Relaxed surfaces of InGaAlSb3 (Imm2)

Miller indices refer to the conventional cell with roughly a = 4.5 Å, b = 4.5 Å, c = 19.0 Å. A slab's termination, or an adsorbate's site, needn't be the most stable one. Unless it was free, the lattice is the bulk crystal's, which may come from another functional.

A (116) slab (5 Al, 5 Ga, 5 In and 15 Sb atoms), relaxed in r2SCAN+rVV10 with the first 6 atoms held:
30
Lattice="6.2512 0 0 -0.0137 13.2893 0 0 0 23.3984" pbc="T T F"
Sb 4.695 8.825 11.6
Al 3.139 2.328 11.746
Sb 4.7 4.504 11.707
Ga 3.135 6.669 11.658
In 3.13 11.136 11.696
Sb 4.704 0.166 11.799
Sb 4.765 13.209 6.87
Sb 5.019 4.624 7.058
Sb 4.884 8.909 7.093
In 3.587 2.305 7.714
Ga 3.542 11.069 7.8
Al 3.621 6.718 7.86
In 6.153 0.082 9.361
Ga 6.236 8.846 9.404
Sb 1.483 11.049 9.415
Al 6.209 4.536 9.46
Sb 1.553 6.686 9.506
Sb 1.535 2.376 9.593
Sb 1.547 6.622 13.808
Sb 1.552 2.314 13.898
Ga 6.23 4.473 13.922
Al 6.234 0.137 14.02
In 6.147 8.899 14.034
Sb 1.49 11.223 13.993
Ga 3.611 2.293 15.539
Al 3.563 11.195 15.606
In 3.598 6.677 15.691
Sb 4.857 0.114 16.323
Sb 5.043 4.361 16.318
Sb 4.805 9.052 16.542

A (010) slab (5 Al, 5 Ga, 5 In and 15 Sb atoms), relaxed in r2SCAN+rVV10:
30
Lattice="4.4171 0 0 0 18.834 0 0 0 23.1871" pbc="T T F"
Sb 2.209 11.091 6.813
Sb 2.209 16.977 6.926
Sb 2.209 4.612 6.964
Al 0 5.882 7.706
Ga 0 12.286 7.678
In 0 18.463 7.689
In 2.209 9.626 9.249
Ga 2.209 3.366 9.336
Al 2.209 15.772 9.318
Sb 0 1.855 9.358
Sb 0 7.896 9.393
Sb 0 14.247 9.429
In 0 0.127 11.594
Sb 2.209 4.826 11.594
Al 0 6.374 11.594
Sb 2.209 11.211 11.594
Ga 0 12.708 11.594
Sb 2.209 17.218 11.594
Sb 0 1.855 13.829
Sb 0 7.896 13.794
Sb 0 14.247 13.758
Ga 2.209 3.366 13.851
In 2.209 9.626 13.938
Al 2.209 15.772 13.869
Al 0 5.882 15.481
Ga 0 12.286 15.509
In 0 18.463 15.498
Sb 2.209 4.612 16.223
Sb 2.209 16.977 16.261
Sb 2.209 11.091 16.374

A (100) slab (5 Al, 5 Ga, 5 In and 15 Sb atoms), relaxed in r2SCAN+rVV10:
30
Lattice="4.4235 0 0 0 18.834 0 0 0 23.1741" pbc="T T F"
Sb 2.212 11.069 6.79
Sb 2.212 16.966 6.946
Sb 2.212 4.662 6.958
Ga 0 5.903 7.725
Al 0 12.276 7.653
In 0 18.463 7.68
In 2.212 9.616 9.237
Al 2.212 3.373 9.313
Ga 2.212 15.772 9.327
Sb 0 1.856 9.35
Sb 0 7.898 9.413
Sb 0 14.254 9.408
In 0 0.119 11.587
Sb 2.212 4.83 11.587
Ga 0 6.362 11.587
Sb 2.212 11.204 11.587
Al 0 12.712 11.587
Sb 2.212 17.216 11.587
Sb 0 1.856 13.824
Sb 0 7.898 13.761
Sb 0 14.254 13.766
Ga 2.212 15.772 13.847
Al 2.212 3.373 13.861
In 2.212 9.616 13.937
Ga 0 5.903 15.449
Al 0 12.276 15.521
In 0 18.463 15.494
Sb 2.212 4.662 16.216
Sb 2.212 16.966 16.228
Sb 2.212 11.069 16.384

A (001) slab (4 Al, 4 Ga, 4 In and 12 Sb atoms), relaxed in r2SCAN+rVV10 with the first 14 atoms held:
24
Lattice="6.2512 0 0 -0.0091 6.2512 0 0 0 33.174" pbc="T T F"
Sb 4.686 1.563 11.895
Sb 1.556 4.688 11.895
Ga 0 0 13.395
Ga 3.121 3.126 13.395
Sb 1.561 1.563 14.882
Sb 4.682 4.688 14.882
In 3.126 0 16.587
In -0.005 3.126 16.587
Sb 4.686 1.563 18.303
Sb 1.556 4.688 18.303
Al 0 0 19.797
Al 3.121 3.126 19.797
Sb 1.561 1.563 21.312
Sb 4.682 4.688 21.312
In 0 0 8.575
Sb 1.882 1.884 8.762
Sb 4.361 4.367 8.762
Al 3.126 0 10.35
Al -0.005 3.126 10.35
Ga 3.126 0 22.85
Ga -0.005 3.126 22.85
Sb 5.005 1.245 24.432
Sb 1.238 5.006 24.432
In 3.121 3.126 24.682
